Relaxed structures: I4/mcm CoSn2(110) on P63/mmc Be(10-11)

3 cells of CoSn2(110) on 8 of Be(10-11), with [1-10] along [1-210]; the film is strained by +1.7% and +0.3% in the plane and −0.4% along its normal. The learned potential PET-MAD placed the film on the substrate, for up to three pairs of terminations. DFT then relaxed up to 6 Å on each side of the interface, with the rest of the substrate held and the rest of the film rigid, and the same atoms of each slab alone.

The interface (96 Be, 18 Co and 36 Sn atoms), relaxed in r2SCAN+rVV10:
150
Lattice="9.0456 0 0 -4.5228 8.1512 0 0 0 35.84" pbc="T T F"
Be -0.004 3.939 6.957
Be 2.258 3.939 6.957
Be 4.519 3.939 6.957
Be 6.781 3.939 6.957
Be -3.396 8.015 6.957
Be -1.134 8.015 6.957
Be 1.127 8.015 6.957
Be 3.389 8.015 6.957
Be -1.136 2.094 7.189
Be 1.125 2.094 7.189
Be 3.387 2.094 7.189
Be 5.648 2.094 7.189
Be -2.267 6.169 7.189
Be -0.006 6.169 7.189
Be 2.256 6.169 7.189
Be 4.517 6.169 7.189
Be -0.003 0.81 8.603
Be 2.258 0.81 8.603
Be 4.52 0.81 8.603
Be 6.781 0.81 8.603
Be -1.134 4.886 8.603
Be 1.128 4.886 8.603
Be 3.389 4.886 8.603
Be 5.651 4.886 8.603
Be -0.002 3.002 8.949
Be 2.259 3.002 8.949
Be 4.521 3.002 8.949
Be 6.782 3.002 8.949
Be -3.395 7.077 8.949
Be -1.133 7.077 8.949
Be 1.128 7.077 8.949
Be 3.39 7.077 8.949
Be 1.128 1.723 10.339
Be 3.39 1.723 10.339
Be 5.651 1.723 10.339
Be 7.912 1.723 10.339
Be -2.264 5.799 10.339
Be -0.003 5.799 10.339
Be 2.259 5.799 10.339
Be 4.52 5.799 10.339
Be -1.132 3.923 10.643
Be 1.129 3.923 10.643
Be 3.391 3.923 10.643
Be 5.652 3.923 10.643
Be -2.263 7.999 10.643
Be -0.001 7.999 10.643
Be 2.26 7.999 10.643
Be 4.522 7.999 10.643
Be -0.003 2.654 12.044
Be 2.262 2.663 12.049
Be 4.522 2.662 12.028
Be -3.397 6.739 12.036
Be -1.129 6.725 12.044
Be 1.116 6.736 12.039
Be 3.392 6.723 12.03
Be 6.782 2.657 12.061
Be 1.142 0.789 12.346
Be 3.384 0.778 12.332
Be 5.617 0.784 12.313
Be -0.008 4.841 12.33
Be -2.261 4.85 12.333
Be 4.52 4.867 12.347
Be 7.918 0.769 12.396
Be 2.254 4.872 12.354
Be 1.136 3.571 13.732
Be 3.409 3.598 13.72
Be 5.637 3.583 13.737
Be 2.108 7.647 13.699
Be -2.232 7.676 13.717
Be -1.138 3.575 13.788
Be -0.037 7.666 13.753
Be 4.662 7.657 13.767
Be 0.044 1.697 14.044
Be 4.535 1.671 14.008
Be 1.065 5.783 14.009
Be 5.642 5.78 14.002
Be 2.288 1.69 14.11
Be 6.76 1.728 14.075
Be -1.167 5.796 14.068
Be 3.366 5.872 14.111
Be 7.856 0.305 15.06
Be -2.316 4.539 15.432
Be 0.013 4.51 15.403
Be 2.268 4.527 15.399
Be 4.545 4.547 15.403
Be 3.421 0.479 15.592
Be 3.598 2.61 15.573
Be 5.604 0.501 15.654
Be -0.009 6.692 15.726
Be -2.507 6.838 15.669
Be 0.924 0.557 15.837
Be -0.933 2.5 15.819
Be 1.2 2.727 15.778
Be 2.099 6.652 15.846
Be 5.737 2.752 15.86
Be 4.421 6.681 15.852
Co 0.99 4.958 17.311
Sn 7.57 0.409 17.391
Co 5.361 4.467 17.51
Sn -1.411 5.749 17.516
Co 4.798 1.798 17.56
Sn 2.774 3.244 17.645
Co 0.433 1.996 17.843
Co -3.667 7.195 17.831
Co 0.809 7.425 17.781
Sn 2.883 0.417 18.478
Sn 7.244 3.065 18.505
Sn 3.142 5.915 18.479
Sn -0.044 0.404 20.134
Sn 5.95 0.428 20.112
Sn 4.464 3.118 20.138
Sn -3.068 5.861 20.136
Sn 0.034 5.902 20.12
Sn 1.259 3.116 20.174
Sn 2.941 0.423 21.517
Sn 2.969 5.851 21.529
Sn -1.612 3.138 21.58
Co 0.683 1.773 22.316
Co 5.205 1.773 22.317
Co 0.682 4.49 22.317
Co 5.206 4.49 22.316
Co -3.841 7.207 22.317
Co 0.683 7.207 22.316
Sn 7.468 0.414 23.051
Sn 2.945 3.131 23.051
Sn -1.578 5.848 23.051
Sn 1.454 0.414 24.517
Sn 4.436 0.414 24.516
Sn -0.086 3.132 24.516
Sn 5.977 3.131 24.517
Sn 1.454 5.848 24.517
Sn 4.436 5.849 24.516
Sn 7.468 0.414 26.027
Sn 2.945 3.131 26.027
Sn -1.578 5.848 26.027
Co 0.683 1.775 26.646
Co 5.208 1.775 26.648
Co 0.686 4.492 26.648
Co 5.206 4.492 26.646
Co -3.837 7.209 26.648
Co 0.683 7.209 26.646
Sn 2.948 0.414 27.544
Sn -1.574 3.131 27.544
Sn 2.948 5.848 27.544
Sn -0.014 0.412 28.937
Sn 5.912 0.413 28.937
Sn 1.389 3.13 28.937
Sn 4.509 3.129 28.937
Sn -3.134 5.848 28.937
Sn -0.014 5.846 28.937

The strained slab of I4/mcm CoSn2(110) alone (18 Co and 36 Sn atoms), relaxed in r2SCAN+rVV10:
54
Lattice="9.0456 0 0 -4.5228 8.1512 0 0 0 25.6" pbc="T T F"
Sn 7.463 0.411 6.866
Sn 2.94 3.128 6.866
Sn -1.583 5.845 6.866
Co 0.679 1.769 7.793
Co 5.202 1.77 7.799
Co 0.679 4.487 7.799
Co 5.201 4.486 7.793
Co -3.844 7.204 7.799
Co 0.679 7.203 7.793
Sn 2.94 0.411 8.109
Sn -1.583 3.128 8.109
Sn 2.94 5.845 8.109
Sn -0.072 0.412 9.853
Sn 5.952 0.41 9.853
Sn 1.429 3.127 9.853
Sn 4.451 3.129 9.853
Sn -3.093 5.844 9.853
Sn -0.072 5.846 9.853
Sn 2.94 0.411 11.203
Sn -1.583 3.128 11.203
Sn 2.94 5.845 11.203
Co 0.679 1.77 12.035
Co 5.201 1.77 12.036
Co 0.678 4.487 12.036
Co 5.202 4.487 12.035
Co -3.845 7.204 12.036
Co 0.679 7.204 12.035
Sn 7.463 0.411 12.77
Sn 2.94 3.128 12.77
Sn -1.582 5.845 12.77
Sn 1.45 0.411 14.235
Sn 4.432 0.411 14.234
Sn -0.091 3.128 14.234
Sn 5.973 3.128 14.235
Sn 1.45 5.845 14.235
Sn 4.432 5.846 14.234
Sn 7.464 0.411 15.746
Sn 2.941 3.128 15.746
Sn -1.582 5.845 15.746
Co 0.679 1.772 16.365
Co 5.204 1.772 16.366
Co 0.681 4.489 16.366
Co 5.202 4.489 16.365
Co -3.841 7.206 16.366
Co 0.679 7.206 16.365
Sn 2.944 0.411 17.262
Sn -1.579 3.128 17.262
Sn 2.944 5.845 17.262
Sn -0.018 0.409 18.656
Sn 5.907 0.41 18.656
Sn 1.385 3.127 18.656
Sn 4.504 3.126 18.656
Sn -3.138 5.844 18.656
Sn -0.018 5.843 18.656

The interface (96 Be, 18 Co and 36 Sn atoms), relaxed in r2SCAN+rVV10:
150
Lattice="9.0456 0 0 -4.5228 8.1512 0 0 0 38.4" pbc="T T F"
Be -0.004 3.939 7.464
Be 2.258 3.939 7.464
Be 4.519 3.939 7.464
Be 6.781 3.939 7.464
Be -3.396 8.015 7.464
Be -1.134 8.015 7.464
Be 1.127 8.015 7.464
Be 3.389 8.015 7.464
Be -1.136 2.094 7.695
Be 1.125 2.094 7.695
Be 3.387 2.094 7.695
Be 5.648 2.094 7.695
Be -2.267 6.169 7.695
Be -0.006 6.169 7.695
Be 2.256 6.169 7.695
Be 4.517 6.169 7.695
Be -0.003 0.81 9.11
Be 2.258 0.81 9.11
Be 4.52 0.81 9.11
Be 6.781 0.81 9.11
Be -1.134 4.886 9.11
Be 1.128 4.886 9.11
Be 3.389 4.886 9.11
Be 5.651 4.886 9.11
Be -0.002 3.002 9.455
Be 2.259 3.002 9.455
Be 4.521 3.002 9.455
Be 6.782 3.002 9.455
Be -3.395 7.077 9.455
Be -1.133 7.077 9.455
Be 1.128 7.077 9.455
Be 3.39 7.077 9.455
Be 1.128 1.723 10.846
Be 3.39 1.723 10.846
Be 5.651 1.723 10.846
Be 7.912 1.723 10.846
Be -2.264 5.799 10.846
Be -0.003 5.799 10.846
Be 2.259 5.799 10.846
Be 4.52 5.799 10.846
Be -1.132 3.923 11.15
Be 1.129 3.923 11.15
Be 3.391 3.923 11.15
Be 5.652 3.923 11.15
Be -2.263 7.999 11.15
Be -0.001 7.999 11.15
Be 2.26 7.999 11.15
Be 4.522 7.999 11.15
Be -0.006 2.656 12.535
Be 2.254 2.663 12.546
Be 4.52 2.655 12.538
Be 6.784 2.663 12.547
Be -3.391 6.738 12.548
Be 3.382 6.737 12.549
Be -1.136 6.731 12.55
Be 1.129 6.729 12.552
Be 3.38 0.783 12.844
Be 5.654 0.782 12.841
Be -2.262 4.864 12.844
Be 2.248 4.861 12.84
Be 1.119 0.791 12.855
Be 7.911 0.79 12.855
Be -0.007 4.858 12.861
Be 4.518 4.866 12.861
Be 1.145 3.6 14.25
Be 3.372 3.61 14.208
Be 5.663 3.61 14.212
Be -0.002 7.647 14.22
Be -2.252 7.658 14.234
Be 2.246 7.661 14.24
Be 4.515 7.666 14.235
Be -1.155 3.599 14.253
Be 2.25 1.717 14.55
Be 4.514 1.712 14.542
Be 6.772 1.717 14.547
Be -0.012 1.739 14.585
Be -1.129 5.78 14.588
Be 1.108 5.779 14.584
Be 3.368 5.801 14.569
Be 5.656 5.803 14.569
Be 1.134 0.438 15.899
Be 3.389 0.442 15.927
Be 7.891 0.446 15.91
Be 5.63 0.453 15.937
Be 4.512 4.52 15.865
Be -0.012 4.441 15.989
Be -2.296 4.531 16.034
Be 2.272 4.529 16.032
Be 3.4 2.667 16.121
Be 5.618 2.671 16.117
Be 4.507 6.739 16.223
Be -1.172 2.622 16.27
Be 1.137 2.623 16.266
Be -0.021 6.741 16.315
Be -2.296 6.765 16.256
Be 2.262 6.768 16.253
Sn 1.413 0.186 18.41
Sn 7.547 0.223 18.411
Sn -1.444 5.712 18.441
Sn 1.407 5.713 18.422
Sn 2.974 3.025 18.457
Sn 5.979 3.01 18.459
Co 2.215 1.598 20.331
Co 6.749 1.603 20.347
Co -2.276 4.348 20.366
Co 2.209 4.361 20.369
Co -2.27 7.07 20.378
Co 2.225 7.056 20.377
Sn 4.492 0.262 20.559
Sn -0.032 2.982 20.581
Sn 4.499 5.712 20.562
Sn 1.435 0.267 22.374
Sn 7.543 0.274 22.368
Sn 3.02 2.982 22.351
Sn 5.956 2.977 22.36
Sn -1.498 5.706 22.374
Sn 1.439 5.698 22.381
Sn 4.496 0.267 23.821
Sn -0.027 2.983 23.821
Sn 4.496 5.701 23.821
Co 2.234 1.626 24.557
Co 6.756 1.625 24.558
Co -2.289 4.343 24.557
Co 2.233 4.342 24.558
Co -2.29 7.059 24.558
Co 2.234 7.06 24.557
Sn -0.027 0.266 25.292
Sn 4.496 2.983 25.292
Sn -0.027 5.701 25.292
Sn 3.028 0.266 26.74
Sn 5.966 0.266 26.711
Sn -1.495 2.983 26.74
Sn 1.443 2.983 26.711
Sn -3.08 5.7 26.711
Sn 3.028 5.7 26.74
Sn -0.063 0.267 28.487
Sn 4.46 2.984 28.487
Sn -0.063 5.702 28.487
Co 2.225 1.614 28.755
Co 6.748 1.634 28.753
Co -2.298 4.331 28.755
Co 2.225 4.351 28.753
Co 2.225 7.048 28.755
Co -2.297 7.068 28.753
Sn 5.19 0.267 30.199
Sn 0.667 2.983 30.199
Sn 5.19 5.701 30.199
Sn 2.39 0.265 31.001
Sn 6.912 2.982 31.001
Sn 2.39 5.699 31.001

The strained slab of I4/mcm CoSn2(110) alone (18 Co and 36 Sn atoms), relaxed in r2SCAN+rVV10:
54
Lattice="9.0456 0 0 -4.5228 8.1512 0 0 0 26.88" pbc="T T F"
Sn 2.199 0.432 6.819
Sn 6.51 2.824 7.079
Sn -1.793 5.707 7.299
Sn 1.037 5.763 7.778
Sn 3.744 3.007 7.886
Sn 8.82 0.302 8.311
Co 2.143 1.574 9.275
Co 6.849 1.646 9.309
Co -2.341 4.329 9.347
Co -2.46 7.148 9.292
Co 2.323 7.168 9.347
Co 2.264 4.342 9.367
Sn 4.506 0.269 9.514
Sn -0.016 3.148 9.614
Sn 4.465 5.646 9.687
Sn -1.521 5.769 11.306
Sn 1.429 0.29 11.409
Sn 7.527 0.314 11.448
Sn 2.994 2.943 11.371
Sn 5.957 2.979 11.36
Sn 1.446 5.755 11.363
Sn 4.483 0.293 12.825
Sn -0.04 3.01 12.825
Sn 4.483 5.728 12.825
Co 2.221 1.653 13.561
Co 6.743 1.652 13.562
Co -2.302 4.37 13.561
Co 2.22 4.369 13.562
Co -2.303 7.086 13.562
Co 2.221 7.087 13.561
Sn -0.04 0.293 14.296
Sn 4.483 3.01 14.296
Sn -0.04 5.728 14.296
Sn 3.015 0.293 15.744
Sn 5.953 0.293 15.715
Sn -1.508 3.01 15.744
Sn 1.43 3.01 15.715
Sn -3.093 5.727 15.715
Sn 3.015 5.727 15.744
Sn -0.076 0.294 17.491
Sn 4.447 3.011 17.491
Sn -0.076 5.729 17.491
Co 2.211 1.641 17.758
Co 6.735 1.661 17.756
Co -2.311 4.358 17.758
Co 2.212 4.378 17.756
Co -2.311 7.095 17.756
Co 2.211 7.075 17.758
Sn 5.176 0.293 19.203
Sn 0.653 3.01 19.203
Sn 5.176 5.728 19.203
Sn 2.376 0.292 20.005
Sn 6.899 3.009 20.005
Sn 2.376 5.726 20.005

The interface (96 Be, 18 Co and 36 Sn atoms), relaxed in r2SCAN+rVV10:
150
Lattice="9.0456 0 0 -4.5228 8.1512 0 0 0 35.84" pbc="T T F"
Be -0.004 3.939 6.644
Be 2.258 3.939 6.644
Be 4.519 3.939 6.644
Be 6.781 3.939 6.644
Be -3.396 8.015 6.644
Be -1.134 8.015 6.644
Be 1.127 8.015 6.644
Be 3.389 8.015 6.644
Be -1.136 2.094 6.875
Be 1.125 2.094 6.875
Be 3.387 2.094 6.875
Be 5.648 2.094 6.875
Be -2.267 6.169 6.875
Be -0.006 6.169 6.875
Be 2.256 6.169 6.875
Be 4.517 6.169 6.875
Be -0.003 0.81 8.29
Be 2.258 0.81 8.29
Be 4.52 0.81 8.29
Be 6.781 0.81 8.29
Be -1.134 4.886 8.29
Be 1.128 4.886 8.29
Be 3.389 4.886 8.29
Be 5.651 4.886 8.29
Be -0.002 3.002 8.636
Be 2.259 3.002 8.636
Be 4.521 3.002 8.636
Be 6.782 3.002 8.636
Be -3.395 7.077 8.636
Be -1.133 7.077 8.636
Be 1.128 7.077 8.636
Be 3.39 7.077 8.636
Be 1.128 1.723 10.026
Be 3.39 1.723 10.026
Be 5.651 1.723 10.026
Be 7.912 1.723 10.026
Be -2.264 5.799 10.026
Be -0.003 5.799 10.026
Be 2.259 5.799 10.026
Be 4.52 5.799 10.026
Be -1.132 3.923 10.33
Be 1.129 3.923 10.33
Be 3.391 3.923 10.33
Be 5.652 3.923 10.33
Be -2.263 7.999 10.33
Be -0.001 7.999 10.33
Be 2.26 7.999 10.33
Be 4.522 7.999 10.33
Be 0 2.654 11.726
Be 2.251 2.66 11.732
Be 4.523 2.662 11.729
Be 6.779 2.654 11.727
Be -3.402 6.735 11.726
Be -1.136 6.729 11.71
Be 1.135 6.737 11.727
Be 3.39 6.731 11.721
Be 1.116 0.78 12.023
Be 3.384 0.789 12.042
Be 5.654 0.784 12.022
Be 7.909 0.777 12.04
Be -2.276 4.856 12.02
Be -0.002 4.858 12.02
Be 2.258 4.863 12.036
Be 4.511 4.864 12.034
Be -1.138 3.583 13.382
Be 1.113 3.589 13.412
Be 3.384 3.58 13.41
Be 5.658 3.588 13.411
Be -2.283 7.674 13.383
Be 0.009 7.677 13.382
Be 2.244 7.662 13.432
Be 4.535 7.665 13.431
Be -0.019 1.706 13.742
Be 2.241 1.723 13.749
Be -1.142 5.781 13.718
Be 1.12 5.785 13.735
Be 5.646 5.783 13.736
Be 4.519 1.728 13.751
Be 6.783 1.706 13.751
Be 3.385 5.8 13.774
Be 3.382 0.433 15.053
Be 7.907 0.392 15.121
Be -2.259 4.51 15.117
Be -0.033 4.516 15.113
Be 2.233 4.494 15.086
Be 4.521 4.492 15.083
Be 1.136 0.466 15.17
Be 5.627 0.46 15.166
Be -2.246 6.747 15.303
Be -0.024 6.748 15.291
Be 3.369 2.609 15.44
Be -1.147 2.685 15.425
Be 1.109 2.672 15.408
Be 5.644 2.667 15.41
Be 2.243 6.707 15.474
Be 4.523 6.71 15.461
Sn 0.284 1.503 17.538
Sn 6.405 1.482 17.545
Sn 4.822 4.113 17.58
Sn 1.856 4.158 17.572
Sn -2.769 6.881 17.64
Sn 0.359 6.892 17.635
Sn 3.335 1.47 18.779
Sn -1.186 4.198 18.972
Sn 3.325 6.872 18.955
Co 1.034 0.114 19.682
Co 5.605 0.119 19.681
Co 1.079 2.834 19.713
Co 5.631 2.817 19.73
Co 1.061 5.542 19.756
Co 5.577 5.52 19.754
Sn 7.862 1.464 20.467
Sn 3.331 4.133 20.467
Sn -1.196 6.95 20.468
Sn 1.844 1.463 21.904
Sn 4.821 1.459 21.907
Sn 0.307 4.173 21.924
Sn 6.358 4.179 21.929
Sn 1.83 6.909 21.921
Sn 4.828 6.899 21.921
Sn 7.853 1.463 23.393
Sn 3.33 4.18 23.393
Sn -1.193 6.897 23.393
Co 1.068 0.105 24.129
Co 5.59 0.105 24.13
Co 1.067 2.822 24.13
Co 5.591 2.822 24.129
Co 1.068 5.539 24.129
Co 5.59 5.539 24.13
Sn 3.33 1.463 24.936
Sn -1.193 4.18 24.936
Sn 3.33 6.897 24.936
Sn 0.31 1.462 26.288
Sn 6.351 1.463 26.287
Sn 1.828 4.18 26.287
Sn 4.833 4.179 26.288
Sn -2.695 6.897 26.287
Sn 0.31 6.896 26.288
Sn 3.328 1.46 28.015
Sn -1.195 4.177 28.015
Sn 3.328 6.894 28.015
Co 1.067 0.099 28.332
Co 5.593 0.104 28.331
Co 1.07 2.821 28.331
Co 5.59 2.816 28.332
Co 1.068 5.533 28.332
Co 5.593 5.538 28.331
Sn 7.852 1.458 29.264
Sn 3.329 4.175 29.264
Sn -1.193 6.892 29.264

The strained slab of I4/mcm CoSn2(110) alone (18 Co and 36 Sn atoms), relaxed in r2SCAN+rVV10:
54
Lattice="9.0456 0 0 -4.5228 8.1512 0 0 0 25.6" pbc="T T F"
Sn 0.365 1.469 6.887
Sn 6.293 1.467 6.887
Sn 1.77 4.184 6.887
Sn 4.888 4.186 6.887
Sn -2.752 6.901 6.887
Sn 0.365 6.903 6.887
Sn 3.329 1.468 8.321
Sn -1.193 4.185 8.321
Sn 3.329 6.902 8.321
Co 1.068 0.11 9.178
Co 5.59 0.11 9.18
Co 1.068 2.827 9.18
Co 5.591 2.827 9.178
Co 1.068 5.544 9.178
Co 5.59 5.544 9.18
Sn 7.852 1.468 9.769
Sn 3.329 4.185 9.769
Sn -1.194 6.902 9.769
Sn 1.834 1.472 11.334
Sn 4.824 1.465 11.334
Sn 0.301 4.182 11.334
Sn 6.357 4.189 11.334
Sn 1.834 6.906 11.334
Sn 4.824 6.899 11.334
Sn 7.853 1.468 12.799
Sn 3.33 4.185 12.799
Sn -1.193 6.902 12.799
Co 1.068 0.11 13.535
Co 5.59 0.11 13.536
Co 1.067 2.827 13.536
Co 5.59 2.827 13.535
Co 1.068 5.544 13.535
Co 5.589 5.544 13.536
Sn 3.329 1.468 14.341
Sn -1.194 4.185 14.341
Sn 3.329 6.902 14.341
Sn 0.309 1.467 15.694
Sn 6.35 1.468 15.693
Sn 1.828 4.185 15.693
Sn 4.832 4.184 15.694
Sn -2.695 6.902 15.693
Sn 0.309 6.901 15.694
Sn 3.327 1.464 17.42
Sn -1.196 4.182 17.42
Sn 3.327 6.899 17.42
Co 1.067 0.104 17.738
Co 5.592 0.109 17.736
Co 1.069 2.826 17.736
Co 5.59 2.821 17.738
Co 1.067 5.538 17.738
Co 5.592 5.543 17.736
Sn 7.852 1.463 18.67
Sn 3.329 4.18 18.67
Sn -1.194 6.897 18.67
